Relaxed structures from a DFT study of these cases:
- H in place of one Rh atom in the top plane of the Rh(111) surface; H sits at the side of the vacancy
- H in place of one Rh atom 2.2 Å below the Rh(111) surface; H sits at the side of the vacancy
- H in place of one Rh atom 4.3 Å below the Rh(111) surface; H sits at the side of the vacancy

They can include metastable forms, forms that only their symmetry keeps from distorting, and reference structures, such as a clean host or a free molecule. Many lattices were held, and may come from another functional. Learned potentials proposed many of the starting structures, and made any amorphous part.

A slab (1 H and 53 Rh atoms), relaxed in rev-vdW-DF2 with the first 18 atoms held:
54
Lattice="8.0755 0 0 -4.0377 6.9936 0 0 0 24.5" pbc="T T F"
Rh 1.346 0.777 5.5
Rh 4.038 0.777 5.5
Rh 6.73 0.777 5.5
Rh 0 3.108 5.5
Rh 2.692 3.108 5.5
Rh 5.384 3.108 5.5
Rh -1.346 5.439 5.5
Rh 1.346 5.439 5.5
Rh 4.038 5.439 5.5
Rh 0 0 7.698
Rh 2.692 0 7.698
Rh 5.384 0 7.698
Rh -1.346 2.331 7.698
Rh 1.346 2.331 7.698
Rh 4.038 2.331 7.698
Rh -2.692 4.662 7.698
Rh 0 4.662 7.698
Rh 2.692 4.662 7.698
Rh 0.001 1.553 9.876
Rh 2.689 1.554 9.872
Rh 5.383 1.554 9.898
Rh -1.346 3.887 9.876
Rh 1.347 3.886 9.871
Rh 4.037 3.888 9.871
Rh -2.691 6.217 9.878
Rh -0.001 6.214 9.872
Rh 2.694 6.215 9.871
Rh 1.347 0.777 12.089
Rh 4.035 0.776 12.089
Rh 6.735 0.775 12.086
Rh -0.004 3.106 12.078
Rh 2.695 3.107 12.079
Rh 5.385 3.114 12.086
Rh -1.345 5.441 12.089
Rh 1.346 5.443 12.079
Rh 4.039 5.44 12.085
Rh 5.381 0.005 14.253
Rh 1.344 2.322 14.259
Rh 4.041 2.327 14.253
Rh 6.721 2.326 14.257
Rh -2.694 4.7 14.295
Rh -0.009 4.666 14.258
Rh 2.699 4.667 14.256
Rh -4.006 6.974 14.295
Rh -1.37 6.98 14.288
Rh -0.013 1.569 16.393
Rh 2.67 1.594 16.429
Rh 5.383 1.554 16.408
Rh -1.339 3.867 16.393
Rh 1.345 3.885 16.428
Rh 4.032 3.877 16.391
Rh 0.024 6.178 16.429
Rh 2.682 6.215 16.391
H 2.794 0.059 17.266

A slab (1 H and 53 Rh atoms), relaxed in rev-vdW-DF2 with the first 18 atoms held:
54
Lattice="8.0755 0 0 -4.0377 6.9936 0 0 0 24.5" pbc="T T F"
Rh 1.346 0.777 5.5
Rh 4.038 0.777 5.5
Rh 6.73 0.777 5.5
Rh 0 3.108 5.5
Rh 2.692 3.108 5.5
Rh 5.384 3.108 5.5
Rh -1.346 5.439 5.5
Rh 1.346 5.439 5.5
Rh 4.038 5.439 5.5
Rh 0 0 7.698
Rh 2.692 0 7.698
Rh 5.384 0 7.698
Rh -1.346 2.331 7.698
Rh 1.346 2.331 7.698
Rh 4.038 2.331 7.698
Rh -2.692 4.662 7.698
Rh 0 4.662 7.698
Rh 2.692 4.662 7.698
Rh 0.002 1.554 9.871
Rh 2.688 1.553 9.873
Rh 5.385 1.555 9.898
Rh -1.345 3.887 9.871
Rh 1.346 3.885 9.873
Rh 4.036 3.887 9.873
Rh -2.692 6.216 9.877
Rh -0.002 6.214 9.873
Rh 2.693 6.214 9.873
Rh 1.343 0.776 12.087
Rh 4.027 0.771 12.07
Rh 6.73 0.774 12.087
Rh -0.004 3.106 12.081
Rh 2.695 3.109 12.085
Rh 5.381 3.11 12.087
Rh -1.348 5.438 12.087
Rh 1.348 5.442 12.085
Rh 4.037 5.439 12.088
Rh 6.725 2.329 14.25
Rh 5.382 0.01 14.25
Rh 1.347 2.324 14.261
Rh 4.045 2.325 14.25
Rh -2.691 4.695 14.294
Rh -0.006 4.667 14.261
Rh 2.702 4.668 14.27
Rh -4.009 6.977 14.294
Rh -1.376 6.976 14.293
Rh -0.003 1.581 16.396
Rh 2.701 1.564 16.389
Rh 5.395 1.561 16.403
Rh -1.324 3.869 16.395
Rh 1.34 3.882 16.438
Rh 4.036 3.866 16.424
Rh 0.013 6.22 16.389
Rh 2.674 6.225 16.424
H 4.014 5.425 17.243

A slab (1 H and 53 Rh atoms), relaxed in rev-vdW-DF2 with the first 18 atoms held:
54
Lattice="8.0755 0 0 -4.0377 6.9936 0 0 0 24.5" pbc="T T F"
Rh 1.346 0.777 5.5
Rh 4.038 0.777 5.5
Rh 6.73 0.777 5.5
Rh 0 3.108 5.5
Rh 2.692 3.108 5.5
Rh 5.384 3.108 5.5
Rh -1.346 5.439 5.5
Rh 1.346 5.439 5.5
Rh 4.038 5.439 5.5
Rh 0 0 7.698
Rh 2.692 0 7.698
Rh 5.384 0 7.698
Rh -1.346 2.331 7.698
Rh 1.346 2.331 7.698
Rh 4.038 2.331 7.698
Rh -2.692 4.662 7.698
Rh 0 4.662 7.698
Rh 2.692 4.662 7.698
Rh 0 1.555 9.872
Rh 2.693 1.555 9.875
Rh 5.382 1.555 9.875
Rh -1.353 3.881 9.874
Rh 1.353 3.881 9.874
Rh 4.038 3.884 9.875
Rh -2.691 6.216 9.872
Rh 0 6.224 9.874
Rh 2.691 6.216 9.872
Rh 1.356 0.783 12.081
Rh 4.038 0.799 12.109
Rh 6.719 0.783 12.081
Rh 0 3.111 12.077
Rh 2.711 3.097 12.109
Rh 5.364 3.097 12.109
Rh -1.343 5.438 12.077
Rh 1.343 5.438 12.077
Rh 4.038 5.428 12.081
Rh 2.704 0.017 14.242
Rh 5.372 0.017 14.242
Rh 1.367 2.333 14.242
Rh 6.709 2.333 14.243
Rh 2.701 4.644 14.242
Rh 5.375 4.644 14.242
Rh 0 4.662 14.231
Rh 0 0 14.266
H 4.04 2.332 15.422
Rh 2.693 1.555 16.345
Rh 5.383 1.554 16.345
Rh 4.038 3.884 16.344
Rh 0 1.553 16.397
Rh -1.347 3.885 16.38
Rh 1.348 3.884 16.381
Rh -2.693 6.217 16.397
Rh 0 6.219 16.381
Rh 2.694 6.217 16.397

A slab (1 H and 53 Rh atoms), relaxed in rev-vdW-DF2 with the first 18 atoms held:
54
Lattice="8.0755 0 0 -4.0377 6.9936 0 0 0 24.5" pbc="T T F"
Rh 1.346 0.777 5.5
Rh 4.038 0.777 5.5
Rh 6.73 0.777 5.5
Rh 0 3.108 5.5
Rh 2.692 3.108 5.5
Rh 5.384 3.108 5.5
Rh -1.346 5.439 5.5
Rh 1.346 5.439 5.5
Rh 4.038 5.439 5.5
Rh 0 0 7.698
Rh 2.692 0 7.698
Rh 5.384 0 7.698
Rh -1.346 2.331 7.698
Rh 1.346 2.331 7.698
Rh 4.038 2.331 7.698
Rh -2.692 4.662 7.698
Rh 0 4.662 7.698
Rh 2.692 4.662 7.698
Rh -0.01 1.549 9.872
Rh 2.686 1.55 9.874
Rh 5.385 1.552 9.874
Rh -1.35 3.893 9.885
Rh 1.339 3.882 9.874
Rh 4.044 3.889 9.879
Rh -2.687 6.209 9.885
Rh -0.026 6.201 9.869
Rh 2.691 6.219 9.874
H -0.321 6.031 11.712
Rh 1.345 0.762 12.074
Rh 4.018 0.789 12.085
Rh 6.728 0.776 12.075
Rh -0.013 3.115 12.074
Rh 2.698 3.112 12.079
Rh 5.413 3.152 12.075
Rh 1.346 5.417 12.085
Rh 4.09 5.443 12.075
Rh -1.345 2.34 14.241
Rh 1.35 2.334 14.244
Rh 4.041 2.338 14.245
Rh -2.656 4.683 14.23
Rh -0.033 4.678 14.239
Rh 2.699 4.662 14.245
Rh -4.029 6.99 14.241
Rh -1.349 6.957 14.239
Rh 1.338 6.989 14.251
Rh 0.005 1.557 16.395
Rh 2.695 1.565 16.394
Rh 5.386 1.556 16.396
Rh -1.343 3.891 16.41
Rh 1.357 3.883 16.394
Rh 4.038 3.886 16.397
Rh -2.686 6.216 16.41
Rh -0.002 6.215 16.411
Rh 2.695 6.218 16.396

A slab (1 H and 53 Rh atoms), relaxed in rev-vdW-DF2 with the first 18 atoms held:
54
Lattice="8.0755 0 0 -4.0377 6.9936 0 0 0 24.5" pbc="T T F"
Rh 1.346 0.777 5.5
Rh 4.038 0.777 5.5
Rh 6.73 0.777 5.5
Rh 0 3.108 5.5
Rh 2.692 3.108 5.5
Rh 5.384 3.108 5.5
Rh -1.346 5.439 5.5
Rh 1.346 5.439 5.5
Rh 4.038 5.439 5.5
Rh 0 0 7.698
Rh 2.692 0 7.698
Rh 5.384 0 7.698
Rh -1.346 2.331 7.698
Rh 1.346 2.331 7.698
Rh 4.038 2.331 7.698
Rh -2.692 4.662 7.698
Rh 0 4.662 7.698
Rh 2.692 4.662 7.698
Rh 2.691 1.547 9.876
Rh -0.003 1.55 9.871
Rh 5.39 1.55 9.872
Rh -1.35 3.903 9.882
Rh 1.338 3.89 9.868
Rh 4.043 3.89 9.876
Rh -2.675 6.207 9.889
Rh -0.017 6.211 9.882
Rh 2.693 6.221 9.871
Rh 1.373 0.736 12.073
Rh 4.021 0.771 12.071
Rh 6.732 0.776 12.073
Rh -0.021 3.095 12.059
Rh 2.689 3.11 12.078
Rh 5.381 3.126 12.071
Rh 4.086 5.437 12.073
Rh 1.346 5.464 12.059
H -0.324 4.85 12.4
Rh 5.373 0.003 14.244
Rh 1.341 2.332 14.243
Rh 4.03 2.336 14.243
Rh 6.721 2.338 14.244
Rh -2.673 4.68 14.233
Rh 2.689 4.666 14.243
Rh -4.031 6.99 14.238
Rh -1.352 6.968 14.234
Rh -0.04 4.686 14.255
Rh -0.002 1.556 16.395
Rh 2.687 1.562 16.393
Rh 5.378 1.558 16.396
Rh -1.35 3.889 16.41
Rh 1.357 3.879 16.402
Rh 4.029 3.886 16.393
Rh -2.689 6.215 16.408
Rh -0.005 6.218 16.41
Rh 2.689 6.218 16.395
